Relaxed point defects in CdHgP4 (Pc)

Each is one defect in a periodic cell, named by the atoms that it adds and removes. Nearby atoms may have rearranged, and its site needn't be the most stable one. Unless it was free, the lattice is the bulk crystal's, which may come from another functional.

P in place of one Hg atom (Cd8Hg7P33, charge +3), loosely relaxed in r2SCAN+rVV10:
48
Lattice="0 -10.8247 0 0.0147 -5.4124 -9.8712 10.2879 -5.4124 -0.0155" pbc="T T T"
P 7.268 -18.981 -9.87
P 4.661 -16.286 -9.793
P 7.152 -13.754 -9.841
P 2.138 -13.664 -9.776
P 2.232 -8.164 -9.802
P 3.048 -15.288 -8.678
P 8.288 -15.23 -8.724
P 3.183 -9.767 -8.664
P 8.136 -9.761 -8.691
Cd 6.372 -11.64 -8.479
Cd 1.34 -11.609 -8.306
Cd 1.212 -6.202 -8.309
Cd 6.628 -17.1 -8.241
Hg 3.869 -14.349 -6.456
Hg 8.993 -14.319 -6.501
Hg 3.88 -8.792 -6.472
Hg 8.993 -8.842 -6.487
P 5.607 -12.486 -6.183
P 0.516 -7.128 -6.102
P 5.688 -7.058 -6.055
P 0.522 -12.448 -6.047
P 9.811 -10.921 -5.077
P 9.766 -16.305 -4.961
P 7.211 -13.346 -4.953
P 4.652 -10.974 -4.969
P 4.624 -5.523 -4.988
P 2.093 -13.413 -4.843
P 2.079 -7.994 -4.842
P 7.241 -7.927 -4.799
P 3.083 -11.788 -3.76
P 8.259 -11.807 -3.823
P 3.073 -6.414 -3.732
P 8.189 -6.33 -3.681
Cd 6.395 -15.269 -3.46
Cd 6.536 -10 -3.462
Cd 1.244 -9.95 -3.363
Cd 1.294 -4.611 -3.435
Hg 9.089 -12.808 -1.696
Hg 3.843 -7.596 -1.702
Hg 8.967 -7.357 -1.548
P 3.863 -12.702 -1.254
P 5.602 -9.365 -1.219
P 0.558 -3.672 -1.215
P 5.512 -3.56 -1.167
P 0.502 -9.17 -1.096
P 4.545 -5.251 -0.214
P 9.886 -10.663 -0.117
P 9.711 -5.286 -0.023

P in place of one Hg atom (Cd8Hg7P33, charge -1), loosely relaxed in r2SCAN+rVV10:
48
Lattice="0 -10.8247 0 0.0147 -5.4124 -9.8712 10.2879 -5.4124 -0.0155" pbc="T T T"
P 7.214 -19.126 -9.756
P 2.092 -13.624 -9.837
P 7.297 -13.623 -9.827
P 4.66 -10.98 -9.729
P 8.255 -15.205 -8.716
P 3.131 -15.141 -8.68
P 3.145 -9.9 -8.593
P 8.27 -9.812 -8.643
Cd 6.389 -17.015 -8.447
Cd 1.259 -11.646 -8.384
Cd 1.468 -6.26 -8.419
Cd 6.59 -11.713 -8.24
Hg 3.779 -14.177 -6.471
Hg 8.919 -14.227 -6.493
Hg 8.917 -8.852 -6.412
Hg 3.926 -8.845 -6.431
P 0.368 -12.412 -6.165
P 0.508 -7.029 -6.154
P 5.648 -6.972 -6.124
P 5.639 -12.428 -6.032
P 9.693 -16.266 -5.05
P 4.609 -10.864 -4.955
P 9.819 -10.885 -5.015
P 4.608 -5.432 -5.017
P 1.995 -13.211 -4.926
P 2.055 -7.923 -4.881
P 7.193 -13.331 -4.787
P 7.138 -7.913 -4.818
P 3.063 -6.355 -3.765
P 8.191 -17.17 -3.739
P 3.008 -11.753 -3.742
P 8.265 -11.756 -3.731
Cd 1.26 -9.952 -3.47
Cd 1.408 -4.427 -3.461
Cd 6.383 -15.359 -3.367
Cd 6.419 -9.985 -3.374
P 3.934 -13.572 -1.669
Hg 3.874 -7.417 -1.667
Hg 8.98 -12.841 -1.584
Hg 9.059 -7.336 -1.604
P 0.501 -9.186 -1.16
P 0.589 -3.684 -1.181
P 5.662 -9.138 -1.137
P 5.547 -3.985 -1.008
P 4.565 -10.694 -0.145
P 9.825 -10.644 -0.122
P 9.823 -5.317 -0.035
P 2.402 -2.897 -0.044

P in place of one Hg atom (Cd8Hg7P33, charge -3), loosely relaxed in r2SCAN+rVV10:
48
Lattice="0 -10.8247 0 0.0147 -5.4124 -9.8712 10.2879 -5.4124 -0.0155" pbc="T T T"
P 7.253 -13.637 -9.856
P 2.069 -13.583 -9.821
P 4.685 -10.943 -9.74
P 7.304 -19.277 -9.602
P 3.155 -9.679 -8.813
P 8.137 -15.263 -8.728
P 3.111 -15.089 -8.668
Cd 6.304 -17.103 -8.506
Cd 1.265 -11.491 -8.452
P 8.4 -9.97 -8.532
Cd 1.631 -6.397 -8.494
Cd 6.574 -11.762 -8.214
Hg 8.899 -14.175 -6.562
Hg 3.815 -8.838 -6.528
Hg 3.728 -14.16 -6.442
Hg 9.008 -8.858 -6.363
P 0.436 -12.374 -6.167
P 0.499 -6.984 -6.169
P 5.614 -7.016 -6.137
P 5.577 -12.426 -5.998
P 9.672 -16.256 -5.078
P 4.579 -5.464 -5.042
P 4.486 -10.881 -4.947
P 9.775 -10.92 -4.938
P 2.012 -7.919 -4.88
P 1.955 -13.253 -4.832
P 7.176 -13.339 -4.795
P 7.139 -7.937 -4.847
P 8.168 -17.166 -3.779
P 3.017 -6.337 -3.773
P 8.199 -11.81 -3.672
P 2.964 -11.792 -3.623
Cd 1.227 -9.955 -3.458
Cd 6.355 -15.364 -3.426
Cd 6.352 -10.025 -3.397
Cd 1.246 -4.465 -3.343
P 4.468 -13.475 -1.794
Hg 9.068 -7.445 -1.706
Hg 3.859 -7.349 -1.656
Hg 8.922 -12.9 -1.499
P 5.613 -9.119 -1.171
P 0.49 -9.207 -1.133
P 0.537 -3.705 -1.056
P 5.836 -4.091 -0.976
P 2.663 -2.656 -0.427
P 4.513 -10.665 -0.166
P 9.655 -10.719 -0.16
P 9.899 -5.408 -0.03

P in place of one Hg atom (Cd8Hg7P33, charge -5), loosely relaxed in r2SCAN+rVV10:
48
Lattice="0 -10.8247 0 0.0147 -5.4124 -9.8712 10.2879 -5.4124 -0.0155" pbc="T T T"
P 9.477 -16.28 -9.868
P 7.238 -13.643 -9.823
P 10.017 -10.861 -9.795
P 1.909 -8.662 -9.779
P 7.284 -19.356 -9.741
P 3.2 -15.125 -8.742
P 8.061 -15.212 -8.578
P 3.023 -10.155 -8.625
Cd 6.384 -17.234 -8.549
Cd 6.526 -11.544 -8.469
P 8.493 -9.89 -8.514
Cd 1.089 -11.826 -8.446
Cd 1.68 -6.369 -8.289
Hg 3.723 -7.947 -7.187
Hg 3.986 -14.093 -6.613
Hg 8.977 -14.21 -6.435
P 5.784 -12.314 -6.165
Hg 9.007 -8.963 -6.215
P 0.441 -12.415 -6.082
P 5.87 -6.959 -6.063
P 0.5 -6.996 -5.997
P 4.674 -10.687 -5.312
P 4.691 -5.451 -5.071
P 9.844 -16.23 -4.95
P 2.184 -13.215 -4.997
P 2.092 -8.005 -4.862
P 7.189 -13.302 -4.797
P 9.891 -10.908 -4.756
P 7.288 -7.794 -4.658
P 3.399 -11.796 -3.866
P 3.135 -6.436 -3.834
P 8.292 -17.021 -3.587
P 8.227 -11.802 -3.63
Cd 6.37 -9.959 -3.507
Cd 1.557 -10.113 -3.39
Cd 6.217 -15.227 -3.255
Cd 1.69 -4.39 -3.341
P 2.988 -2.716 -1.654
Hg 8.893 -13.085 -1.558
Hg 9.139 -7.434 -1.553
Hg 3.988 -7.303 -1.642
P 0.562 -9.35 -1.174
P 5.654 -9.188 -1.183
P 0.304 -4.08 -1.152
P 5.098 -3.378 -1.162
P 4.568 -10.76 -0.216
P 4.607 -5.297 -0.138
P 2.116 -8.256 -0.041

P in place of one Hg atom (Cd8Hg7P33, charge +2, atomic moments summing to 0.5 μB), loosely relaxed in r2SCAN+rVV10:
48
Lattice="0 -10.8247 0 0.0147 -5.4124 -9.8712 10.2879 -5.4124 -0.0155" pbc="T T T"
P 7.184 -13.758 -9.875
P 7.305 -18.982 -9.81
P 2.136 -13.692 -9.803
P 4.703 -16.295 -9.719
P 2.289 -8.17 -9.748
P 8.341 -15.207 -8.753
P 3.051 -15.288 -8.664
P 8.164 -9.79 -8.682
P 3.176 -9.81 -8.617
Cd 6.406 -11.678 -8.485
Cd 1.315 -11.627 -8.362
Cd 1.233 -6.21 -8.296
Cd 6.697 -17.07 -8.191
Hg 3.872 -14.315 -6.483
Hg 8.977 -14.293 -6.503
Hg 8.911 -8.873 -6.449
Hg 3.886 -8.806 -6.433
P 5.633 -12.475 -6.195
P 0.409 -12.455 -6.14
P 0.5 -7.097 -6.086
P 5.669 -7.037 -6.041
P 9.728 -16.305 -5.007
P 2.038 -13.367 -4.971
P 4.63 -10.946 -5.046
P 9.789 -10.911 -5.036
P 4.617 -5.486 -4.972
P 7.199 -13.351 -4.933
P 2.062 -7.969 -4.836
P 7.186 -7.932 -4.76
P 3.039 -11.807 -3.866
P 8.235 -11.808 -3.794
P 3.066 -6.389 -3.724
P 8.17 -6.319 -3.691
Cd 6.448 -10.043 -3.465
Cd 1.32 -4.53 -3.476
Cd 6.366 -15.253 -3.404
Cd 1.258 -9.995 -3.415
Hg 9.09 -12.854 -1.704
Hg 3.859 -7.604 -1.714
Hg 9.009 -7.357 -1.589
P 3.922 -12.712 -1.159
P 5.6 -9.391 -1.19
P 0.626 -3.63 -1.222
P 0.513 -9.213 -1.126
P 5.528 -3.555 -1.078
P 9.914 -10.632 -0.178
P 4.557 -5.269 -0.161
P 9.731 -5.313 -0.025

P in place of one Cd atom (Cd7Hg8P33, charge +1), loosely relaxed in r2SCAN+rVV10:
48
Lattice="0 -10.8247 0 0.0147 -5.4124 -9.8712 10.2879 -5.4124 -0.0155" pbc="T T T"
P 7.231 -19.083 -9.829
P 4.609 -16.035 -9.845
P 2.088 -8.269 -9.743
P 7.426 -13.773 -9.65
P 3.005 -10.012 -8.805
P 3.035 -14.991 -8.703
P 1.449 -11.71 -8.745
P 8.252 -9.786 -8.669
P 8.425 -15.395 -8.589
Cd 6.464 -17.078 -8.351
Cd 6.511 -11.651 -8.328
Cd 1.347 -6.125 -8.309
Hg 3.737 -9.055 -6.468
Hg 9.05 -8.733 -6.484
Hg 3.703 -14.161 -6.429
Hg 9 -14.406 -6.333
P 5.588 -7.155 -6.166
P 5.616 -12.463 -6.099
P 0.468 -7.087 -6.135
P 0.46 -12.296 -5.995
P 4.578 -5.52 -5.169
P 9.769 -10.91 -5.064
P 7.168 -13.372 -4.865
P 4.626 -10.93 -4.942
P 2.025 -7.983 -4.894
P 7.158 -7.985 -4.851
P 9.695 -16.328 -4.766
P 1.973 -13.322 -4.771
P 8.22 -11.789 -3.793
P 3.104 -6.416 -3.832
P 3.066 -11.796 -3.666
P 8.049 -6.425 -3.634
Cd 6.295 -15.393 -3.477
Cd 1.324 -4.628 -3.47
Cd 1.325 -9.952 -3.375
Cd 6.451 -9.996 -3.402
Hg 4.237 -7.462 -1.891
Hg 8.925 -12.859 -1.695
Hg 9.019 -7.414 -1.559
Hg 3.893 -12.746 -1.509
P 0.465 -9.104 -1.169
P 5.612 -3.769 -1.169
P 0.602 -3.741 -1.214
P 5.822 -9.216 -1.07
P 2.179 -8.07 -0.245
P 10.045 -10.816 -0.117
P 4.691 -5.421 -0.144
P 9.818 -5.269 -0.056

P in place of one Cd atom (Cd7Hg8P33, charge +3), relaxed in r2SCAN+rVV10:
48
Lattice="0 -10.8247 0 0.0147 -5.4124 -9.8712 10.2879 -5.4124 -0.0155" pbc="T T T"
P 7.183 -19.109 -9.855
P 7.358 -13.744 -9.755
P 2.066 -8.297 -9.671
P 3.002 -9.979 -8.659
P 8.209 -9.847 -8.749
P 8.296 -15.333 -8.596
P 3.017 -15.059 -8.615
P 1.323 -11.646 -8.531
Cd 6.392 -17.09 -8.41
Cd 6.49 -11.712 -8.333
Cd 1.289 -6.141 -8.309
Hg 8.818 -9.018 -6.494
Hg 3.942 -14.279 -6.442
Hg 8.979 -14.264 -6.437
Hg 3.771 -9.011 -6.359
P 5.598 -7.138 -6.175
P 0.452 -12.533 -6.113
P 5.653 -12.471 -6.057
P 0.476 -7.041 -6.108
P 4.672 -5.53 -5.069
P 9.836 -16.293 -5.028
P 9.791 -10.895 -4.992
P 2.07 -13.296 -4.93
P 4.639 -10.938 -4.912
P 7.178 -7.974 -4.889
P 7.213 -13.367 -4.817
P 2.023 -7.929 -4.848
P 8.268 -17.246 -3.806
P 3.103 -6.363 -3.8
P 3.035 -11.777 -3.692
P 8.22 -11.767 -3.745
Cd 6.455 -15.447 -3.427
Cd 6.45 -9.961 -3.38
Cd 1.31 -9.914 -3.367
Cd 1.335 -4.569 -3.442
Hg 4.113 -7.385 -1.789
Hg 8.918 -12.887 -1.675
Hg 9.032 -7.462 -1.65
Hg 3.803 -12.841 -1.552
P 5.563 -3.833 -1.17
P 5.7 -9.191 -1.106
P 0.474 -9.096 -1.108
P 0.603 -3.817 -1.142
P 4.627 -5.428 -0.054
P 9.797 -5.308 -0.096
P 9.943 -10.821 -0.016
P 4.506 -10.633 -0.019
P 2.086 -8.044 -0.01

P in place of one Cd atom (Cd7Hg8P33, charge -1), loosely relaxed in r2SCAN+rVV10:
48
Lattice="0 -10.8247 0 0.0147 -5.4124 -9.8712 10.2879 -5.4124 -0.0155" pbc="T T T"
P 7.288 -19.08 -9.806
P 10.143 -16.093 -9.822
P 7.269 -13.735 -9.767
P 1.997 -13.718 -9.652
P 2.981 -9.563 -8.838
P 3.098 -15.313 -8.7
P 8.33 -15.273 -8.667
P 8.212 -9.843 -8.676
Cd 6.401 -11.651 -8.397
Cd 6.523 -17.077 -8.331
Cd 1.285 -6.246 -8.306
P 1.393 -10.814 -8.207
Hg 3.776 -14.304 -6.521
Hg 3.806 -8.912 -6.52
Hg 9.023 -14.417 -6.412
Hg 8.95 -8.922 -6.44
P 0.426 -12.554 -6.109
P 5.662 -12.532 -6.137
P 0.48 -7.137 -6.089
P 5.616 -7.096 -6.115
P 4.638 -10.945 -5.09
P 9.728 -16.464 -4.953
P 9.774 -10.973 -5.008
P 4.568 -5.559 -5.017
P 2.028 -13.417 -4.878
P 7.206 -13.414 -4.849
P 2.034 -8.044 -4.845
P 7.124 -8.019 -4.827
P 3.083 -11.83 -3.826
P 8.234 -11.848 -3.715
P 3.075 -6.507 -3.714
P 8.114 -6.452 -3.71
Cd 6.374 -15.438 -3.459
Cd 1.351 -4.646 -3.456
Cd 1.256 -10.083 -3.423
Cd 6.399 -10.054 -3.409
Hg 4.05 -12.729 -1.72
Hg 9.142 -12.859 -1.575
Hg 8.94 -7.398 -1.569
Hg 3.724 -7.421 -1.424
P 0.553 -3.688 -1.25
P 5.644 -9.193 -1.152
P 5.693 -3.756 -1.189
P 0.558 -9.297 -1.141
P 2.103 -2.587 -0.164
P 4.704 -10.776 -0.053
P 4.587 -5.258 -0.098
P 9.751 -5.377 -0.042

P in place of one Cd atom (Cd7Hg8P33, charge -3), loosely relaxed in r2SCAN+rVV10:
48
Lattice="0 -10.8247 0 0.0147 -5.4124 -9.8712 10.2879 -5.4124 -0.0155" pbc="T T T"
P 7.133 -13.626 -9.816
P 1.959 -13.811 -9.669
P 0.091 -10.85 -9.449
P 3.206 -9.396 -8.859
P 8.284 -15.224 -8.785
P 3.105 -15.366 -8.696
P 8.191 -9.802 -8.73
Cd 6.353 -11.571 -8.454
Cd 6.598 -17.079 -8.375
Cd 1.277 -6.28 -8.272
P 1.82 -10.811 -8.102
Hg 8.816 -14.418 -6.51
Hg 3.744 -14.315 -6.527
Hg 8.904 -8.903 -6.468
Hg 3.831 -8.823 -6.442
P 0.382 -12.516 -6.233
P 5.588 -12.512 -6.215
P 0.419 -7.161 -6.083
P 5.666 -7.036 -6.093
P 4.613 -10.936 -5.111
P 9.701 -16.439 -5.033
P 9.692 -10.986 -5.036
P 4.585 -5.523 -4.987
P 1.936 -13.414 -4.934
P 7.135 -13.38 -4.913
P 2.003 -7.998 -4.816
P 7.12 -8.003 -4.778
P 3.035 -11.839 -3.89
P 8.211 -11.925 -3.705
P 8.199 -6.476 -3.684
P 3.047 -6.444 -3.708
Cd 6.456 -15.433 -3.479
Cd 1.225 -10.096 -3.48
Cd 6.409 -10.106 -3.391
Cd 1.224 -4.661 -3.416
Hg 4.037 -12.704 -1.775
Hg 9.61 -12.575 -1.535
Hg 9.019 -7.552 -1.54
Hg 3.616 -7.396 -1.41
P 5.774 -14.487 -1.263
P 0.571 -9.452 -1.159
P 5.561 -9.154 -1.182
P 0.595 -3.872 -1.088
P 4.617 -5.148 -0.177
P 2.091 -2.557 -0.189
P 7.394 -13.597 -0.06
P 4.71 -10.786 -0.065
P 9.743 -5.454 -0.015

P in place of one Cd atom (Cd7Hg8P33, charge +2, atomic moments summing to 0.5 μB), relaxed in r2SCAN+rVV10:
48
Lattice="0 -10.8247 0 0.0147 -5.4124 -9.8712 10.2879 -5.4124 -0.0155" pbc="T T T"
P 4.575 -16.026 -9.863
P 7.212 -19.082 -9.843
P 7.396 -13.747 -9.714
P 2.084 -8.267 -9.724
P 3.006 -9.984 -8.756
P 3.027 -15.015 -8.658
P 1.385 -11.639 -8.655
P 8.229 -9.81 -8.715
P 8.371 -15.356 -8.613
Cd 6.438 -17.069 -8.381
Cd 6.5 -11.676 -8.341
Cd 1.327 -6.128 -8.311
Hg 8.91 -8.92 -6.475
Hg 9.003 -14.339 -6.403
Hg 3.841 -14.224 -6.436
Hg 3.76 -9.033 -6.435
P 5.598 -7.141 -6.177
P 5.645 -12.466 -6.09
P 0.479 -7.066 -6.127
P 0.429 -12.501 -6.004
P 4.628 -5.523 -5.121
P 9.79 -10.913 -5.019
P 9.782 -16.323 -4.911
P 7.2 -13.375 -4.854
P 4.64 -10.932 -4.941
P 2.031 -7.963 -4.882
P 7.163 -7.979 -4.87
P 2.051 -13.323 -4.832
P 8.219 -11.784 -3.773
P 3.108 -6.398 -3.823
P 3.065 -11.78 -3.679
P 8.163 -6.41 -3.734
Cd 6.378 -15.414 -3.457
Cd 1.342 -4.606 -3.453
Cd 6.45 -9.982 -3.394
Cd 1.324 -9.935 -3.371
Hg 4.165 -7.412 -1.829
Hg 8.927 -12.859 -1.681
Hg 9.022 -7.404 -1.605
Hg 3.869 -12.761 -1.518
P 5.597 -3.783 -1.178
P 0.605 -3.744 -1.2
P 5.762 -9.192 -1.095
P 0.476 -9.087 -1.14
P 10.003 -10.794 -0.096
P 2.136 -8.04 -0.12
P 4.669 -5.412 -0.113
P 9.815 -5.277 -0.073

P in place of one Cd atom (Cd7Hg8P33, charge -2, atomic moments summing to 0.4 μB), relaxed in r2SCAN+rVV10:
48
Lattice="0 -10.8247 0 0.0147 -5.4124 -9.8712 10.2879 -5.4124 -0.0155" pbc="T T T"
P 7.345 -19.043 -9.868
P 7.22 -13.689 -9.788
P 1.988 -13.755 -9.671
P 10.264 -16.209 -9.635
P 3.109 -9.48 -8.85
P 3.105 -15.338 -8.709
P 8.308 -15.263 -8.71
P 8.213 -9.823 -8.711
Cd 6.551 -17.079 -8.358
Cd 6.396 -11.616 -8.43
Cd 1.282 -6.263 -8.306
P 1.608 -10.791 -8.123
Hg 8.929 -14.395 -6.458
Hg 3.784 -14.295 -6.544
Hg 3.838 -8.845 -6.497
Hg 8.91 -8.921 -6.45
P 0.375 -12.528 -6.199
P 5.648 -12.514 -6.17
P 0.457 -7.139 -6.09
P 5.648 -7.047 -6.098
P 4.632 -10.929 -5.111
P 9.71 -16.445 -5.002
P 1.979 -13.395 -4.952
P 9.748 -10.968 -5.022
P 4.582 -5.519 -5.002
P 7.187 -13.387 -4.861
P 2.028 -8.016 -4.839
P 7.121 -8.003 -4.798
P 3.058 -11.829 -3.881
P 8.239 -11.865 -3.701
P 3.064 -6.464 -3.72
P 8.166 -6.465 -3.692
Cd 6.427 -15.439 -3.463
Cd 1.241 -10.083 -3.463
Cd 1.307 -4.616 -3.464
Cd 6.403 -10.074 -3.403
Hg 4.035 -12.723 -1.77
Hg 9.002 -7.499 -1.567
Hg 9.342 -12.724 -1.519
Hg 3.683 -7.395 -1.423
P 0.569 -9.36 -1.158
P 5.614 -9.167 -1.169
P 0.575 -3.811 -1.168
P 5.733 -3.707 -1.228
P 2.099 -2.582 -0.188
P 4.71 -10.779 -0.072
P 4.613 -5.203 -0.133
P 9.753 -5.413 -0.049

Hg in place of one Cd atom (Cd15Hg17P64, charge +1, atomic moments summing to 0.6 μB), relaxed in r2SCAN+rVV10:
96
Lattice="-10.2732 0 -9.8557 10.3026 0 -9.8866 0.0147 -10.8247 -9.8712" pbc="T T T"
Hg -1.255 -8.898 -26.227
P 2.125 -7.982 -24.613
P -2.028 -6.415 -23.49
Cd 1.327 -9.995 -23.152
Cd -3.818 -9.995 -23.143
Hg -1.24 -7.381 -21.324
Hg 3.898 -7.38 -21.325
P -4.613 -9.157 -20.892
P 0.537 -9.16 -20.901
P 5.681 -9.157 -20.91
P 0.536 -3.745 -20.901
P -5.638 -10.715 -19.793
P -0.484 -10.717 -19.801
P 4.663 -10.718 -19.813
P 9.806 -10.717 -19.822
P -0.484 -5.307 -19.805
P 4.663 -5.306 -19.809
P -3.032 -8.244 -19.659
P 2.114 -8.248 -19.664
P 7.258 -8.246 -19.673
P 2.113 -2.834 -19.662
P 3.109 -9.823 -18.552
P 8.251 -9.825 -18.564
P 3.108 -4.41 -18.55
P -7.188 -9.812 -18.533
P -2.039 -9.819 -18.543
P -2.036 -4.41 -18.544
Cd -3.82 -6.232 -18.212
Cd 1.327 -6.237 -18.222
Cd 6.479 -6.235 -18.23
Cd 1.325 -0.818 -18.221
Hg -6.384 -8.877 -16.353
Hg -1.255 -8.873 -16.355
Hg 3.887 -8.873 -16.367
Hg -1.255 -3.463 -16.357
Hg 3.889 -3.46 -16.364
Hg -6.402 -3.468 -16.343
P -9.773 -7.098 -15.962
P -4.614 -7.07 -15.966
P 0.525 -7.07 -15.974
P 5.668 -7.072 -15.984
P -4.622 -1.658 -15.968
P 0.525 -1.66 -15.977
P -5.63 -5.51 -14.858
P -0.487 -5.508 -14.865
P 4.658 -5.511 -14.874
P 9.803 -5.512 -14.896
P -0.489 -0.104 -14.865
P 4.659 -0.099 -14.873
P -3.039 -7.979 -14.724
P 2.102 -7.984 -14.738
P 7.246 -7.985 -14.748
P -3.043 -2.571 -14.73
P 2.102 -2.571 -14.735
P 7.246 -2.57 -14.743
P -7.197 -6.411 -13.603
P -2.048 -6.411 -13.605
P 3.092 -6.415 -13.62
P -7.196 -1.001 -13.602
P -2.055 -1.005 -13.608
P 3.092 -1.001 -13.618
Cd -3.827 -9.992 -13.271
Cd 1.319 -9.986 -13.275
Cd -8.978 -4.581 -13.266
Cd -3.829 -4.581 -13.271
Cd 1.316 -4.582 -13.28
Cd 6.463 -4.584 -13.287
Hg 3.881 -7.382 -11.454
Hg 3.89 -1.969 -11.455
Hg 9.03 -1.967 -11.459
Hg -1.252 -7.381 -11.441
Hg -6.405 -1.972 -11.44
Hg -1.263 -1.97 -11.445
P 0.529 -9.152 -11.022
P 5.663 -3.752 -11.036
P -4.621 -3.745 -11.021
P 0.523 -3.745 -11.032
P -0.485 -5.306 -9.927
P 4.638 -5.309 -9.935
P 2.095 -8.226 -9.78
P -3.045 -2.833 -9.783
P 2.096 -2.829 -9.795
P 7.239 -2.837 -9.802
P -2.046 -4.408 -8.671
P 3.083 -4.405 -8.68
Cd 6.456 -0.825 -8.359
Hg 1.304 -6.19 -8.294
Cd -3.837 -0.822 -8.346
Cd 1.314 -0.823 -8.347
Hg -1.271 -3.454 -6.487
P -4.633 -1.658 -6.096
P 0.507 -1.651 -6.099
P -0.504 -0.093 -4.988
P 4.639 -0.098 -5.006
P 2.084 -2.568 -4.865
P -2.069 -1.002 -3.735
